Relaxed surfaces of Ho3Ru2Pt (P-3m1)

Miller indices refer to the conventional cell with roughly a = 4.8 Å, c = 5.8 Å. A slab's termination, or an adsorbate's site, needn't be the most stable one. Unless it was free, the lattice is the bulk crystal's, which may come from another functional.

A (10-12) slab (9 Ho, 3 Pt and 6 Ru atoms), relaxed in RPBE:
18
Lattice="4.8649 0 0 0 10.3193 0 0 0 20.2517" pbc="T T F"
Ho 2.432 1.713 7.636
Ho 2.432 8.611 7.65
Ho 2.432 5.2 7.718
Pt 0 3.438 7.802
Ru 0 10.229 7.835
Ru 0 7.033 7.907
Ho 0 1.713 10.09
Ru 2.432 3.475 10.133
Ho 0 5.158 10.126
Ru 2.432 6.841 10.119
Pt 2.432 10.318 10.126
Ho 0 8.603 10.162
Ru 0 3.283 12.345
Ru 0 0.088 12.417
Ho 2.432 5.116 12.534
Pt 0 6.879 12.45
Ho 2.432 1.705 12.602
Ho 2.432 8.603 12.616

A (10-12) slab with N added as an adsorbate (18 Ho, 1 N, 6 Pt and 12 Ru atoms), relaxed in RPBE with the first 24 atoms held:
37
Lattice="9.7299 0 0 0 10.3193 0 0 0 20.2517" pbc="T T F"
Ho 2.432 1.713 6.386
Ho 7.297 1.713 6.386
Ho 2.432 8.611 6.4
Ho 7.297 8.611 6.4
Ho 2.432 5.2 6.468
Ho 7.297 5.2 6.468
Pt 0 3.438 6.552
Pt 4.865 3.438 6.552
Ru 0 10.229 6.585
Ru 4.865 10.229 6.585
Ru 0 7.033 6.657
Ru 4.865 7.033 6.657
Ho 0 1.713 8.84
Ho 4.865 1.713 8.84
Ru 2.432 3.475 8.883
Ru 7.297 3.475 8.883
Ho 0 5.158 8.876
Ho 4.865 5.158 8.876
Ru 2.432 6.841 8.869
Ru 7.297 6.841 8.869
Ho 0 8.603 8.912
Ho 4.865 8.603 8.912
Pt 2.432 10.318 8.876
Pt 7.297 10.318 8.876
Ru 4.865 3.374 11.11
Ru 4.865 0.007 11.165
Ru 0 3.24 11.231
Pt 0 6.894 11.198
Pt 4.865 6.866 11.204
Ru 0 0.148 11.314
Ho 2.467 5.133 11.305
Ho 7.263 5.133 11.305
Ho 2.569 1.703 11.386
Ho 7.16 1.703 11.386
Ho 2.486 8.576 11.391
Ho 7.244 8.576 11.391
N 0 1.724 12.25

A (10-12) slab (18 Ho, 6 Pt and 12 Ru atoms), relaxed in RPBE with the first 24 atoms held:
36
Lattice="9.7299 0 0 0 10.3193 0 0 0 20.2517" pbc="T T F"
Ho 2.432 1.713 6.386
Ho 7.297 1.713 6.386
Ho 2.432 8.611 6.4
Ho 7.297 8.611 6.4
Ho 2.432 5.2 6.468
Ho 7.297 5.2 6.468
Pt 0 3.438 6.552
Pt 4.865 3.438 6.552
Ru 0 10.229 6.585
Ru 4.865 10.229 6.585
Ru 0 7.033 6.657
Ru 4.865 7.033 6.657
Ho 0 1.713 8.84
Ho 4.865 1.713 8.84
Ru 2.432 3.475 8.883
Ru 7.297 3.475 8.883
Ho 0 5.158 8.876
Ho 4.865 5.158 8.876
Ru 2.432 6.841 8.869
Ru 7.297 6.841 8.869
Ho 0 8.603 8.912
Ho 4.865 8.603 8.912
Pt 2.432 10.318 8.876
Pt 7.297 10.318 8.876
Ru 0 3.289 11.099
Ru 4.865 3.299 11.098
Ru 0 0.089 11.167
Ru 4.865 0.081 11.166
Pt 0 6.879 11.202
Pt 4.865 6.878 11.203
Ho 2.431 5.115 11.28
Ho 7.299 5.115 11.28
Ho 2.436 1.705 11.351
Ho 7.294 1.705 11.351
Ho 2.432 8.605 11.357
Ho 7.298 8.605 11.357
